Relaxed surfaces of ScTiO (P4/nmm)

Miller indices refer to the conventional cell with roughly a = 3.2 Å, c = 8.0 Å. A slab's termination, or an adsorbate's site, needn't be the most stable one. Unless it was free, the lattice is the bulk crystal's, which may come from another functional.

A (001) slab with Cl added as an adsorbate (1 Cl, 16 O, 16 Sc and 16 Ti atoms, net moment 0.1 μB), relaxed in RPBE with the first 24 atoms held:
49
Lattice="4.5328 4.5642 0 -4.5328 4.5642 0 0 0 28.9065" pbc="T T F"
O -1.133 2.282 6.198
O -3.4 4.564 6.198
O 1.133 4.564 6.198
O -1.133 6.846 6.198
Sc 1.133 2.282 6.455
Sc -1.133 4.564 6.455
Sc 3.4 4.564 6.455
Sc 1.133 6.846 6.455
Ti -1.133 2.282 8.424
Ti -3.4 4.564 8.424
Ti 1.133 4.564 8.424
Ti -1.133 6.846 8.424
Ti 1.133 2.282 9.945
Ti -1.133 4.564 9.945
Ti 3.4 4.564 9.945
Ti 1.133 6.846 9.945
Sc -1.133 2.282 12.004
Sc -3.4 4.564 12.004
Sc 1.133 4.564 12.004
Sc -1.133 6.846 12.004
O 1.133 2.282 12.17
O -1.133 4.564 12.17
O 3.4 4.564 12.17
O 1.133 6.846 12.17
O -1.133 2.282 14.241
O 1.133 4.564 14.181
O -1.133 6.846 14.241
O -3.4 4.564 14.285
Sc 1.133 2.254 14.406
Sc -1.16 4.564 14.405
Sc 3.426 4.564 14.407
Sc 1.133 6.874 14.406
Ti 1.131 4.564 16.298
Ti -1.133 2.284 16.506
Ti -1.133 6.844 16.506
Ti -3.398 4.564 16.609
Ti 1.133 2.467 18.015
Ti -0.947 4.564 18.018
Ti 3.214 4.564 18.014
Ti 1.133 6.662 18.015
Sc -3.401 4.564 19.881
Sc -1.135 2.282 20.003
Sc -1.135 6.847 20.003
O 1.132 2.228 20.149
O -1.182 4.564 20.149
O 3.447 4.564 20.144
O 1.132 6.901 20.149
Sc 1.131 4.564 20.391
Cl 1.13 4.564 22.785

A (001) slab with Cl added as an adsorbate (1 Cl, 16 O, 16 Sc and 16 Ti atoms), relaxed in RPBE with the first 24 atoms held:
49
Lattice="4.5328 4.5642 0 -4.5328 4.5642 0 0 0 28.9065" pbc="T T F"
O -1.133 2.282 6.198
O -3.4 4.564 6.198
O 1.133 4.564 6.198
O -1.133 6.846 6.198
Sc 1.133 2.282 6.455
Sc -1.133 4.564 6.455
Sc 3.4 4.564 6.455
Sc 1.133 6.846 6.455
Ti -1.133 2.282 8.424
Ti -3.4 4.564 8.424
Ti 1.133 4.564 8.424
Ti -1.133 6.846 8.424
Ti 1.133 2.282 9.945
Ti -1.133 4.564 9.945
Ti 3.4 4.564 9.945
Ti 1.133 6.846 9.945
Sc -1.133 2.282 12.004
Sc -3.4 4.564 12.004
Sc 1.133 4.564 12.004
Sc -1.133 6.846 12.004
O 1.133 2.282 12.17
O -1.133 4.564 12.17
O 3.4 4.564 12.17
O 1.133 6.846 12.17
O -3.404 4.543 14.234
O -1.129 6.867 14.234
O -1.135 2.3 14.251
O 1.134 4.545 14.251
Sc 1.132 2.289 14.404
Sc -1.132 4.557 14.405
Sc 3.398 4.565 14.416
Sc 1.134 6.845 14.416
Ti -3.383 4.744 16.435
Ti -1.15 6.666 16.435
Ti -1.13 2.15 16.491
Ti 1.13 4.696 16.491
Ti 1.17 2.426 18.013
Ti -1.17 4.42 18.013
Ti 3.442 4.373 17.977
Ti 1.091 7.035 17.978
Sc -1.13 2.279 19.931
Sc 1.13 4.566 19.932
O 3.338 4.683 20.021
O 1.196 6.726 20.023
O 1.17 2.236 20.23
Sc -3.424 4.544 20.239
O -1.172 4.609 20.23
Sc -1.11 6.863 20.24
Cl 0 7.989 22.428

A (001) slab (16 O, 16 Sc and 16 Ti atoms, net moment 0.2 μB), relaxed in RPBE with the first 24 atoms held:
48
Lattice="4.5328 4.5642 0 -4.5328 4.5642 0 0 0 28.9065" pbc="T T F"
O -1.133 2.282 6.198
O -3.4 4.564 6.198
O 1.133 4.564 6.198
O -1.133 6.846 6.198
Sc 1.133 2.282 6.455
Sc -1.133 4.564 6.455
Sc 3.4 4.564 6.455
Sc 1.133 6.846 6.455
Ti -1.133 2.282 8.424
Ti -3.4 4.564 8.424
Ti 1.133 4.564 8.424
Ti -1.133 6.846 8.424
Ti 1.133 2.282 9.945
Ti -1.133 4.564 9.945
Ti 3.4 4.564 9.945
Ti 1.133 6.846 9.945
Sc -1.133 2.282 12.004
Sc -3.4 4.564 12.004
Sc 1.133 4.564 12.004
Sc -1.133 6.846 12.004
O 1.133 2.282 12.17
O -1.133 4.564 12.17
O 3.4 4.564 12.17
O 1.133 6.846 12.17
O -1.133 2.283 14.239
O 1.133 4.564 14.204
O -1.133 6.846 14.239
O -3.399 4.564 14.266
Sc 1.133 2.263 14.408
Sc -1.15 4.564 14.407
Sc 3.418 4.564 14.409
Sc 1.133 6.865 14.408
Ti 1.136 4.564 16.369
Ti -1.136 2.282 16.472
Ti -3.396 4.564 16.55
Ti -1.136 6.846 16.472
Ti 1.131 2.386 17.994
Ti -1.021 4.564 17.995
Ti 3.296 4.564 17.993
Ti 1.131 6.742 17.994
Sc -1.133 2.282 19.95
Sc -3.401 4.564 19.923
Sc -1.133 6.846 19.95
Sc 1.133 4.564 20.009
O 1.133 2.25 20.214
O -1.161 4.564 20.213
O 3.428 4.564 20.212
O 1.133 6.878 20.214

A (001) slab with N added as an adsorbate (1 N, 16 O, 16 Sc and 16 Ti atoms, net moment 0.2 μB), relaxed in RPBE with the first 24 atoms held:
49
Lattice="4.5328 4.5642 0 -4.5328 4.5642 0 0 0 28.9065" pbc="T T F"
O -1.133 2.282 6.198
O -3.4 4.564 6.198
O 1.133 4.564 6.198
O -1.133 6.846 6.198
Sc 1.133 2.282 6.455
Sc -1.133 4.564 6.455
Sc 3.4 4.564 6.455
Sc 1.133 6.846 6.455
Ti -1.133 2.282 8.424
Ti -3.4 4.564 8.424
Ti 1.133 4.564 8.424
Ti -1.133 6.846 8.424
Ti 1.133 2.282 9.945
Ti -1.133 4.564 9.945
Ti 3.4 4.564 9.945
Ti 1.133 6.846 9.945
Sc -1.133 2.282 12.004
Sc -3.4 4.564 12.004
Sc 1.133 4.564 12.004
Sc -1.133 6.846 12.004
O 1.133 2.282 12.17
O -1.133 4.564 12.17
O 3.4 4.564 12.17
O 1.133 6.846 12.17
O -1.146 2.3 14.244
O -3.385 4.552 14.226
O 1.116 4.578 14.248
O -1.12 6.829 14.231
Sc 1.131 2.289 14.382
Sc 3.393 4.566 14.369
Sc -1.126 4.562 14.461
Sc 1.135 6.838 14.453
Ti -3.522 4.663 16.427
Ti -1.037 2.154 16.485
Ti 1.273 4.459 16.527
Ti -1.235 6.973 16.455
Ti -1.165 4.577 17.897
Ti 1.113 6.88 17.929
Ti 1.145 2.223 18.241
Ti 3.475 4.551 18.276
O -0.842 4.472 19.827
O 1.212 6.542 19.861
O 0.906 2.421 20.317
Sc 1.183 4.508 20.261
O 3.269 4.789 20.34
Sc -1.388 2.542 20.518
Sc -2.185 5.528 20.924
Sc 0.168 7.894 20.961
N -2.6 3.771 21.738

A (001) slab (16 O, 16 Sc and 16 Ti atoms), relaxed in RPBE with the first 24 atoms held:
48
Lattice="4.5328 4.5642 0 -4.5328 4.5642 0 0 0 28.9065" pbc="T T F"
O -1.133 2.282 6.198
O -3.4 4.564 6.198
O 1.133 4.564 6.198
O -1.133 6.846 6.198
Sc 1.133 2.282 6.455
Sc -1.133 4.564 6.455
Sc 3.4 4.564 6.455
Sc 1.133 6.846 6.455
Ti -1.133 2.282 8.424
Ti -3.4 4.564 8.424
Ti 1.133 4.564 8.424
Ti -1.133 6.846 8.424
Ti 1.133 2.282 9.945
Ti -1.133 4.564 9.945
Ti 3.4 4.564 9.945
Ti 1.133 6.846 9.945
Sc -1.133 2.282 12.004
Sc -3.4 4.564 12.004
Sc 1.133 4.564 12.004
Sc -1.133 6.846 12.004
O 1.133 2.282 12.17
O -1.133 4.564 12.17
O 3.4 4.564 12.17
O 1.133 6.846 12.17
O -3.395 4.569 14.203
O -1.138 6.842 14.203
O -1.132 2.284 14.272
O 1.131 4.563 14.272
Sc 1.116 2.3 14.412
Sc -1.117 4.547 14.412
Sc 3.384 4.581 14.401
Sc 1.148 6.83 14.401
Ti -3.425 4.543 16.368
Ti -1.11 6.87 16.368
Ti -1.146 2.269 16.608
Ti 1.146 4.578 16.606
Ti 1.246 2.176 18.03
Ti -1.247 4.672 18.028
Ti 3.514 4.456 18.073
Ti 1.018 6.956 18.071
Sc -1.132 2.285 19.986
Sc 1.131 4.563 19.985
O 0.96 2.467 20.105
O -0.961 4.381 20.103
O 3.228 4.748 20.137
O 1.303 6.665 20.134
Sc -2.267 5.706 20.8
Sc -0.001 7.988 20.842
